Relaxed structures from a DFT study of the aqueous cleavage of the Si-N bond of SiCl(OH)2-NHSiH3 (a cluster model of nitride with leftover Cl) by HF2⁻; 3 further explicit waters

They can include metastable forms and fragments. Learned potentials proposed many of the starting structures.

The reactants' complex (1 Cl, 2 F, 13 H, 1 N, 5 O and 2 Si atoms, charge -1, singlet), relaxed in B3LYP-D4 in a continuum of water:
24
pbc="F F F"
O 1.018 -1.225 -0.489
Si 0.758 0.079 -1.415
O 0.078 1.361 -0.688
Cl -0.573 -0.545 -2.93
N 2.218 0.634 -2.077
Si 2.733 2.268 -2.369
F -2.189 1.038 0.498
F -3.19 -0.986 -0.03
O -1.013 -2.625 0.436
O -0.648 -2.056 3.09
O -0.991 0.647 2.857
H 0.239 -1.774 -0.165
H -0.819 1.267 -0.26
H 2.865 -0.088 -2.398
H 3.979 2.201 -3.169
H 3.008 3.003 -1.109
H 1.703 3.031 -3.118
H -1.825 -2.123 0.212
H -2.752 -0.068 0.198
H -0.912 -2.497 1.413
H -0.777 -1.074 3.05
H -1.347 -2.379 3.68
H -0.132 1.092 2.793
H -1.432 0.821 1.99

The products' complex (1 Cl, 2 F, 13 H, 1 N, 5 O and 2 Si atoms, charge -1, singlet), relaxed in B3LYP-D4 in a continuum of water:
24
pbc="F F F"
O -0.769 0.897 -0.781
Si -0.945 2.045 0.39
O -0.266 3.537 0.34
Cl -2.78 2.966 -1.002
N -0.316 -1.713 1.075
Si -1.758 -2.016 0.143
F -2.083 1.772 1.507
F 0.277 1.403 1.323
O 1.857 -2.607 -0.441
O 2.96 1.414 0.238
O 1.698 -0.129 -1.714
H -1.398 0.978 -1.516
H -0.771 4.189 -0.17
H -0.017 -0.739 1.151
H -2.888 -1.096 0.43
H -2.181 -3.399 0.48
H -1.45 -1.945 -1.304
H 2.645 -2.635 0.123
H 2.171 1.541 0.792
H 1.109 -2.363 0.173
H 1.786 -1.028 -1.32
H 2.614 0.869 -0.507
H 0.817 0.184 -1.421
H -0.313 -2.122 2.011
